Relaxed crystal structures

SrYGaTe4 (I4/mcm), relaxed in r2SCAN:
{"group": "I4/mcm", "cell": {"a": 7.58, "c": 15.694}, "sites": [["Sr", "4c", 0, 0, 0], ["Y", "4a", 0, 0, 0.25], ["Ga", "4b", 0, 0.5, 0.25], ["Te", "16l", 0.1874, 0.6874, 0.1396]]}

SrYGaTe4 (Pnma), relaxed in r2SCAN:
{"group": "Pnma", "cell": {"a": 16.227, "b": 9.092, "c": 7.189}, "sites": [["Y", "4a", 0, 0, 0], ["Sr", "4c", 0.2601, 0.25, 0.9943], ["Ga", "4c", 0.0781, 0.25, 0.3971], ["Te", "4c", 0.0815, 0.25, 0.7613], ["Te", "4c", 0.4292, 0.25, 0.258], ["Te", "8d", 0.1521, 0.0181, 0.2536]]}

SrYGaTe4 (Pnma), relaxed in r2SCAN:
{"group": "Pnma", "cell": {"a": 15.527, "b": 9.081, "c": 7.332}, "sites": [["Sr", "4a", 0, 0, 0], ["Y", "4c", 0.2685, 0.25, -0.006], ["Ga", "4c", 0.0979, 0.25, 0.4145], ["Te", "4c", 0.104, 0.25, 0.7668], ["Te", "4c", 0.4376, 0.25, 0.203], ["Te", "8d", 0.1795, 0.0263, 0.2586]]}

SrYGaTe4 (P21/m), relaxed in r2SCAN:
{"group": "P2_1/m", "cell": {"a": 8.109, "b": 9.101, "c": 7.029, "beta": 89.15}, "sites": [["Y", "2a", 0, 0, 0], ["Sr", "2e", 0.5108, 0.25, 0.9919], ["Ga", "2e", 0.1578, 0.25, 0.3854], ["Te", "2e", 0.1626, 0.25, 0.7561], ["Te", "2e", 0.8541, 0.25, 0.2533], ["Te", "4f", 0.3041, 0.0112, 0.2605]]}

SrYGaTe4 (P4122), relaxed in r2SCAN:
{"group": "P4_122", "cell": {"a": 8.912, "c": 12.513}, "sites": [["Sr", "4a", 0, 0.244, 0], ["Y", "4b", 0.5, 0.2415, 0], ["Ga", "4c", 0.2606, 0.2606, 0.375], ["Te", "8d", 0.0091, 0.2639, 0.2627], ["Te", "8d", 0.5017, 0.2652, 0.2457]]}

SrYGaTe4 (Pnma), relaxed in r2SCAN:
{"group": "Pnma", "cell": {"a": 15.099, "b": 4.323, "c": 15.639}, "sites": [["Y", "4c", 0.3492, 0.75, 0.314], ["Ga", "4c", 0.355, 0.25, 0.1133], ["Sr", "4c", 0.1341, 0.75, 0.0778], ["Te", "4c", 0.2363, 0.75, 0.4733], ["Te", "4c", 0.2273, 0.25, 0.2327], ["Te", "4c", 0.4694, 0.25, 0.3836], ["Te", "4c", 0.456, 0.75, 0.1398]]}

SrYGaTe4 (C2/m), relaxed in r2SCAN:
{"group": "C2/m", "cell": {"a": 16.3, "b": 8.977, "c": 7.212, "beta": 89.98}, "sites": [["Y", "4e", 0.25, 0.25, 0], ["Sr", "2b", 0, 0.5, 0], ["Sr", "2c", 0, 0, 0.5], ["Ga", "4i", 0.3256, 0, 0.3988], ["Te", "4i", 0.3284, 0, 0.7612], ["Te", "4i", 0.1767, 0, 0.2445], ["Te", "8j", 0.3984, 0.2389, 0.2618]]}

SrYGaTe4 (P2/c), relaxed in r2SCAN:
{"group": "P2/c", "cell": {"a": 7.513, "b": 8.373, "c": 8.176, "beta": 104.97}, "sites": [["Sr", "2e", 0, 0.2525, 0.25], ["Ga", "2e", 0, 0.7393, 0.25], ["Y", "2f", 0.5, 0.852, 0.25], ["Te", "4g", 0.2404, 0.9242, 0.4762], ["Te", "4g", 0.2318, 0.5826, 0.1242]]}

SrYGaTe4 (P-31m), relaxed in r2SCAN:
{"group": "P-31m", "cell": {"a": 15.915, "c": 7.22}, "sites": [["Y", "6i", 0.1654, 0.8346, 0], ["Sr", "3f", 0.5, 0, 0], ["Sr", "1b", 0, 0, 0.5], ["Sr", "2d", "1/3", "2/3", 0.5], ["Ga", "6k", 0.3262, 0, 0.3979], ["Te", "6k", 0.3228, 0, 0.7601], ["Te", "6k", 0.1745, 0, 0.2423], ["Te", "12l", 0.4781, 0.1569, 0.2615]]}

SrYGaTe4 (P-1), relaxed in r2SCAN:
{"group": "P-1", "cell": {"a": 9.038, "b": 9.239, "c": 12.311, "alpha": 90.22, "beta": 90, "gamma": 90.99}, "sites": [["Ga", "2i", 0.1284, 0.8791, 0.0082], ["Ga", "2i", 0.3767, 0.6264, 0.0085], ["Te", "2i", 0.8767, 0.8876, 0.1157], ["Te", "2i", 0.378, 0.8764, 0.118], ["Te", "2i", 0.3737, 0.3712, 0.0983], ["Te", "2i", 0.8752, 0.3653, 0.0945], ["Y", "2i", 0.8767, 0.8792, 0.3661], ["Y", "2i", 0.3721, 0.8727, 0.368], ["Sr", "2i", 0.3769, 0.3793, 0.3595], ["Sr", "2i", 0.8724, 0.3747, 0.3564], ["Te", "2i", 0.1281, 0.1099, 0.3781], ["Te", "2i", 0.624, 0.1081, 0.3761], ["Te", "2i", 0.1208, 0.6439, 0.3714], ["Te", "2i", 0.6251, 0.6469, 0.3687]]}

SrYGaTe4 (P-1), relaxed in r2SCAN:
{"group": "P-1", "cell": {"a": 7.823, "b": 8.713, "c": 8.235, "alpha": 78.17, "beta": 101.6, "gamma": 107.56}, "sites": [["Y", "1a", 0, 0, 0], ["Y", "1c", 0, 0.5, 0], ["Sr", "2i", 0.4775, 0.6527, 0.7093], ["Ga", "2i", 1.0038, 0.186, 0.379], ["Te", "2i", 0.2565, 0.3255, 0.9247], ["Te", "2i", 0.2525, 0.8382, 0.8859], ["Te", "2i", 0.1928, 0.9751, 0.374], ["Te", "2i", 0.2002, 0.4854, 0.3725]]}

BaYGaTe4 (Pnma), relaxed in r2SCAN:
{"group": "Pnma", "cell": {"a": 17.08, "b": 9.203, "c": 7.188}, "sites": [["Y", "4a", 0, 0, 0], ["Ba", "4c", 0.2575, 0.25, 0.9981], ["Ga", "4c", 0.0715, 0.25, 0.3983], ["Te", "4c", 0.0771, 0.25, 0.7625], ["Te", "4c", 0.4313, 0.25, 0.2622], ["Te", "8d", 0.1415, 0.0185, 0.2605]]}

BaYGaTe4 (Pnma), relaxed in r2SCAN:
{"group": "Pnma", "cell": {"a": 15.637, "b": 4.39, "c": 15.793}, "sites": [["Y", "4c", 0.3439, 0.75, 0.3197], ["Ga", "4c", 0.3483, 0.25, 0.118], ["Ba", "4c", 0.1326, 0.75, 0.0855], ["Te", "4c", 0.2327, 0.75, 0.4748], ["Te", "4c", 0.2273, 0.25, 0.2391], ["Te", "4c", 0.4615, 0.25, 0.3823], ["Te", "4c", 0.4441, 0.75, 0.1454]]}

SrYGaTe4 (C2/m), relaxed in r2SCAN:
{"group": "C2/m", "cell": {"a": 25.353, "b": 4.343, "c": 9.202, "beta": 94.31}, "sites": [["Sr", "4i", 0.164, 0, 0.3614], ["Y", "4i", 0.191, 0, 0.8544], ["Ga", "4i", 0.4603, 0, 0.3327], ["Te", "4i", 0.067, 0, 0.8267], ["Te", "4i", 0.2996, 0, 0.3715], ["Te", "4i", 0.3147, 0, 0.9094], ["Te", "4i", 0.4356, 0, 0.6051]]}
